Relaxed crystal structures

Mn4Co8GaSi3 (R-3m), relaxed in r2SCAN:
{"group": "R-3m", "cell": {"a": 3.962, "c": 38.84}, "sites": [["Mn", "6c", 0, 0, 0.1254], ["Mn", "6c", 0, 0, 0.3751], ["Co", "6c", 0, 0, 0.0642], ["Co", "6c", 0, 0, 0.1875], ["Co", "6c", 0, 0, 0.3109], ["Co", "6c", 0, 0, 0.4379], ["Ga", "3a", 0, 0, 0], ["Si", "3b", 0, 0, 0.5], ["Si", "6c", 0, 0, 0.2498]]}

Pr2Mn2Co15 (R-3m), relaxed in r2SCAN:
{"group": "R-3m", "cell": {"a": 8.45, "c": 12.279}, "sites": [["Pr", "6c", 0, 0, 0.3497], ["Mn", "6c", 0, 0, 0.1039], ["Co", "9d", 0.5, 0, 0.5], ["Co", "18f", 0.2809, 0, 0], ["Co", "18h", 0.166, 0.834, 0.1804]]}
